Relaxed structures: amorphous C55Si30N15 at 2.835 g/cm³

A learned potential made each cell by melting and quenching, and DFT then relaxed it at 0 K.

A cell of the glass, at a fixed density (C53N14Si29), relaxed in r2SCAN+rVV10:
96
Lattice="9.8812 0 0 0 9.8812 0 0 0 9.8812" pbc="T T T"
Si 1.52 3.194 0.147
C 3.147 5.783 0.249
C 4.969 7.424 0.179
C 7.026 8.87 0.181
Si 1.889 0.494 0.667
C 6.208 7.781 0.659
Si 4.226 2.499 0.788
C 4.286 6.339 0.803
C 2.459 4.665 0.919
Si 9.101 1.518 1.022
C 8.04 8.927 1.185
C 0.93 1.96 1.418
N 9.454 5.128 1.363
C 7.764 2.801 1.533
C 1.253 7.348 1.615
C 3.377 3.795 1.778
C 6.79 7.132 1.77
C 8.838 9.836 1.795
Si 1.106 5.646 1.938
C 4.827 5.809 1.958
N 2.801 9.639 2.033
N 4.947 1.557 2.081
C 7.945 7.816 2.102
C 6.097 6.122 2.427
Si 8.749 4.107 2.498
C 4.35 4.666 2.63
Si 6.335 2.443 2.689
Si 2.101 8.265 2.759
Si 3.834 0.676 3.115
C 9.226 9.351 3.079
Si 0.976 1.906 3.218
C 6.501 5.122 3.321
C 8.7 7.975 3.252
C 5.506 4.096 3.4
Si 2.845 4.133 3.475
C 0.343 3.701 3.665
C 1.282 5.042 3.665
C 9.822 0.401 3.929
C 7.809 4.931 3.891
C 2.535 1.575 4.214
N 4.847 9.631 4.197
C 6.771 2.002 4.388
N 2.461 7.824 4.394
Si 8.421 6.675 4.567
C 3.299 2.866 4.682
Si 6.443 0.291 4.783
C 9.721 3.233 4.939
Si 5.177 2.893 5.032
Si 7.879 3.471 5.1
Si 1.444 6.387 5.093
C 9.851 0.249 5.331
Si 3.868 8.613 5.288
N 4.996 7.359 5.747
C 7.53 9.172 5.689
Si 1.481 1.155 5.785
N 9.748 6.712 5.772
Si 6.749 7.538 5.894
C 0.63 2.901 6.078
Si 2.429 3.648 6.095
C 8.868 9.57 6.159
C 2.499 5.487 6.303
N 7.964 4.081 6.706
C 5.47 2.463 6.761
C 3.587 9.795 6.774
Si 4.14 6.324 6.852
C 2.696 0.932 7.116
C 5.825 1.187 7.32
N 7.45 6.846 7.327
C 4.893 0.053 7.389
Si 9.128 7.337 7.396
Si 9.195 3.081 7.53
N 5.29 5.154 7.451
C 9.372 9.124 7.47
Si 7.015 5.241 7.627
C 2.987 3.349 7.803
Si 4.81 3.577 7.963
Si 1.89 4.966 8.05
C 6.884 0.929 8.223
C 2.87 1.912 8.173
C 3.464 7.361 8.181
C 5.333 9.07 8.367
C 8.03 1.863 8.487
C 9.803 9.871 8.616
C 0.39 4.03 8.753
C 4.529 8.009 8.871
C 6.569 9.594 8.948
C 2.558 6.452 9
N 9.627 6.781 8.96
C 9.182 1.145 9.128
N 7.522 4.824 9.235
N 0.986 9.308 9.467
C 2.873 1.739 9.601
N 5.389 3.14 9.575
Si 9.142 5.255 9.582
Si 7.121 3.195 9.698
Si 1.073 7.597 9.737

A cell of the glass, at a fixed density (C53N14Si29), relaxed in r2SCAN+rVV10:
96
Lattice="9.8812 0 0 0 9.8812 0 0 0 9.8812" pbc="T T T"
Si 5.439 5.164 0.147
Si 8.774 5.602 0.296
N 1.211 8.866 0.385
C 9.791 4.047 0.604
C 6.837 1.517 0.737
C 4.383 1.537 0.882
C 9.015 7.357 0.93
C 7.034 5.372 0.981
N 3.811 8.125 0.975
C 8.026 0.774 1.076
C 1.959 2.177 1.221
Si 3.026 6.429 1.192
C 5.692 1.233 1.469
Si 7.2 7.263 1.493
N 4.18 5.236 1.551
C 3.223 1.67 1.687
C 9.71 3.271 1.895
Si 0.563 8.186 1.859
C 0.79 2.226 2.097
C 8.249 0.252 2.382
N 1.97 7.115 2.543
C 5.798 0.579 2.684
Si 7.285 4.915 2.785
C 3.328 1.029 2.913
C 8.756 3.689 2.907
Si 3.658 8.411 2.921
C 9.636 9.622 2.928
C 0.79 1.074 3.117
C 7.091 0.267 3.229
Si 4.4 5.422 3.321
C 7.257 6.878 3.291
C 4.552 0.259 3.365
C 2.117 0.525 3.369
N 4.603 7.146 3.578
N 5.791 4.553 3.828
N 2.948 5.123 4.269
N 0.094 5.838 4.252
Si 1.696 6.396 4.262
C 9.559 8.811 4.3
C 2.294 9.292 4.267
Si 8.708 7.034 4.35
Si 9.507 4.178 4.498
C 7.179 9.796 4.592
Si 5.97 7.398 4.768
C 4.7 0.263 4.929
C 1.091 8.683 4.876
Si 0.925 1.618 5.022
N 1.051 3.355 5.187
C 8.51 9.566 5.239
C 4.944 1.691 5.391
Si 6.305 3.995 5.407
C 5.984 9.393 5.38
C 3.294 9.746 5.4
Si 2.664 3.944 5.496
C 6.178 2.206 5.58
C 8.15 4.056 5.705
C 9.21 0.983 5.762
C 1.52 7.557 5.849
C 3.675 2.361 5.859
C 7.545 6.877 5.854
C 2.63 1.18 5.957
Si 7.936 2.259 6.208
N 4.519 7.157 6.252
Si 3.209 8.222 6.471
Si 7.921 8.428 6.7
Si 7.736 5.402 6.917
C 6.304 9.292 6.917
C 0.517 7.226 7.005
N 3.122 4.688 7.249
C 5.982 4.737 7.222
Si 0.015 0.291 7.351
Si 4.711 5.99 7.414
C 0.375 5.967 7.574
C 9.551 8.343 7.636
Si 2.227 0.702 7.726
Si 4.061 2.997 7.682
C 5.631 9.707 8.043
C 8.114 2.263 8.119
N 2.907 8.953 8.05
C 5.113 1.128 8.337
C 8.97 5.478 8.298
Si 1.812 5.171 8.373
C 5.511 3.872 8.544
C 8.771 1.01 8.586
Si 9.185 3.633 8.713
C 2.923 2.067 8.877
Si 6.478 2.295 8.945
N 5.11 6.579 9.022
C 4.147 1.443 9.425
C 1.05 3.722 9.392
N 2.34 6.423 9.51
Si 2.544 8.206 9.516
Si 9.51 8.581 9.512
C 8.752 0.369 9.781
C 1.964 2.674 9.802
Si 5.457 8.146 9.787

A cell of the glass, at a fixed density (C57N16Si31), relaxed in r2SCAN+rVV10:
104
Lattice="10.1388 0 0 0 10.1388 0 0 0 10.1388" pbc="T T T"
Si 8.066 0.806 0.108
Si 1.007 7.103 0.077
Si 3.641 8.363 0.206
C 7.588 6.973 0.401
C 0.021 5.698 0.71
N 1.978 8.319 0.673
C 8.686 3.869 0.86
C 5.142 7.469 0.883
C 0.73 1.114 0.987
N 3.861 2.278 0.982
N 4.081 9.819 1.039
C 8.965 5.267 1.162
C 9.449 1.467 1.254
Si 4.215 3.9 1.408
N 6.272 1.781 1.549
C 9.531 2.988 1.458
C 6.84 0.409 1.701
C 7.975 6.248 1.725
Si 5.516 9.158 1.699
Si 3.373 0.966 1.921
Si 1.356 9.077 2.043
C 1.524 0.784 2.186
C 1.587 4.24 2.226
C 2.796 4.81 2.211
N 9.789 8.834 2.27
C 6.573 2.694 2.428
C 0.544 3.395 2.381
C 5.886 4.047 2.606
C 6.682 5.627 2.59
Si 5.135 6.78 2.559
Si 9.288 0.305 2.798
Si 9.175 7.355 2.989
C 3.423 5.943 3.082
C 7.488 0.256 3.165
N 5.521 8.366 3.269
N 2.306 8.6 3.334
N 3.823 0.764 3.601
C 0.7 1.095 3.627
C 0.501 2.622 3.691
N 0.46 6.614 3.767
Si 2.15 7.032 3.917
Si 7.185 1.908 4.016
Si 6.939 8.856 4.117
N 8.059 7.567 4.246
C 5.793 4.067 4.263
N 3.316 3.548 4.388
Si 7.128 5.375 4.427
N 8.719 4.702 4.502
Si 2.801 9.751 4.459
Si 4.14 4.994 4.558
Si 3.984 2.031 4.729
Si 9.08 3.041 4.716
Si 1.745 3.289 4.869
C 5.747 2.614 4.999
C 1.358 0.588 5.124
Si 9.973 5.704 5.084
N 1.123 4.708 5.703
C 2.845 7.285 5.661
C 2.289 1.693 5.758
C 3.459 8.724 5.826
C 6.882 9.115 5.922
C 3.69 6.108 6.033
N 6.705 6.089 5.969
C 0.352 0.222 6.269
N 9.315 6.633 6.382
Si 7.746 7.452 6.39
C 9.572 2.674 6.525
C 6.08 9.878 6.6
C 9.539 1.166 6.693
Si 5.947 2.67 6.893
C 4.102 9.064 6.983
Si 1.754 7.826 7.112
C 0.461 9.22 7.14
C 4.982 0.172 7.22
Si 0.89 3.808 7.191
Si 5.953 5.109 7.21
C 4.18 5.898 7.348
Si 2.854 1.854 7.539
C 8.569 3.098 7.566
C 8.544 0.893 7.678
N 2.474 3.51 7.835
Si 0.03 6.454 7.818
C 4.666 1.538 7.856
C 7.564 2.063 7.857
Si 4.341 7.699 8.207
C 7.41 7.619 8.281
C 9.767 9.082 8.315
C 10.068 4.677 8.528
C 8.792 3.935 8.592
Si 3.303 4.792 8.665
C 6.114 7.496 8.742
C 8.769 10.07 8.655
C 1.89 0.992 8.801
C 9.749 7.764 9.104
C 7.156 2.264 9.357
C 8.312 7.43 9.418
Si 6.337 5.036 9.458
C 1.985 5.678 9.562
Si 5.161 2.276 9.749
C 0.705 5.095 9.714
C 7.804 3.704 9.756
C 4.732 4.185 9.766
C 1.296 1.059 9.885
C 6.175 6.917 10.097

A cell of the glass, at a fixed density (C57N16Si31), relaxed in r2SCAN+rVV10:
104
Lattice="10.1388 0 0 0 10.1388 0 0 0 10.1388" pbc="T T T"
C 2.738 4.733 0.095
N 0.3 8.781 0.247
C 6.114 9.723 0.16
C 4.665 2.203 0.264
Si 4.4 9.117 0.331
C 7.856 2.197 0.433
N 9.424 6.152 0.444
C 4.32 7.22 0.496
Si 9.049 7.785 0.572
Si 9.581 0.08 0.694
C 2.236 5.789 0.807
C 2.847 7.167 0.988
C 0.012 3.739 1.294
Si 1.194 2.174 1.431
Si 0.513 5.522 1.438
C 7.699 3.134 1.567
Si 5.989 4.05 1.618
N 8.448 8.862 1.802
N 0.057 0.99 1.965
Si 4.082 1.67 2.011
Si 5.428 7.035 1.984
Si 6.55 9.119 2.005
C 3.961 9.884 2.002
C 8.909 3.702 2.116
N 6.408 5.622 2.151
C 2.836 7.606 2.511
N 2.466 2.093 2.591
C 5.141 2.911 2.929
C 0.515 6.495 2.973
C 3.177 9.13 2.974
Si 6.904 2.444 3.23
C 4.034 6.844 3.161
C 1.601 7.265 3.221
C 8.889 4.171 3.445
Si 9.503 0.943 3.559
Si 8.526 8.608 3.629
C 7.659 0.946 3.652
Si 6.807 5.564 3.848
C 7.025 9.695 3.815
C 7.568 3.937 4.184
Si 2.159 2.01 4.327
C 2.813 9.348 4.331
C 4.023 6.188 4.351
N 9.764 9.581 4.419
N 0.406 2.012 4.544
C 7.86 7.016 4.455
Si 4.63 3.502 4.605
Si 9.806 6.15 4.582
C 5.213 5.342 4.839
Si 9.716 3.485 4.897
Si 1.964 7.771 4.918
N 2.91 3.455 4.996
C 6.412 9.112 5.071
C 3.039 0.474 5.221
N 2.939 6.285 5.242
N 0.507 4.771 5.408
C 6.863 7.793 5.386
C 4.571 0.747 5.451
C 5.249 2.006 5.713
C 7.971 3.621 5.695
N 0.503 7.304 5.658
Si 2.155 4.809 5.772
C 5.273 9.63 5.806
Si 9.795 10.134 6.096
C 5.525 5.822 6.228
Si 7.108 2.088 6.442
C 6.161 7.109 6.405
N 8.323 0.887 6.564
C 2.53 0.173 6.738
C 4.687 9.013 6.942
Si 7.942 4.885 7.06
C 1.188 0.622 7.229
Si 10.07 7.38 7.233
N 9.381 8.906 7.277
C 4.776 5.543 7.363
Si 4.499 2.557 7.528
C 3.454 9.548 7.526
N 9.058 6.047 7.636
C 5.529 7.865 7.6
C 2.317 4.72 7.691
C 3.969 4.458 7.942
Si 8.366 10.089 8.016
C 1.969 6.006 8.111
C 6.263 2.359 8.175
C 4.872 6.651 8.252
C 1.45 7.152 8.365
C 0.782 1.115 8.524
C 7.256 4.591 8.704
Si 6.766 8.718 8.883
C 6.337 3.617 9.013
C 9.511 1.037 9.102
C 3.236 9.555 9.05
Si 3.411 1.347 9.201
Si 1.512 3.662 9.209
Si 8.32 5.94 9.259
C 4.106 4.799 9.537
C 4.511 6.3 9.506
C 1.708 1.841 9.567
N 7.755 7.54 9.594
C 9.038 2.319 9.77
Si 1.852 8.344 9.759
Si 6.304 1.379 9.887
C 9.898 3.437 9.947
C 5.188 3.727 10.086
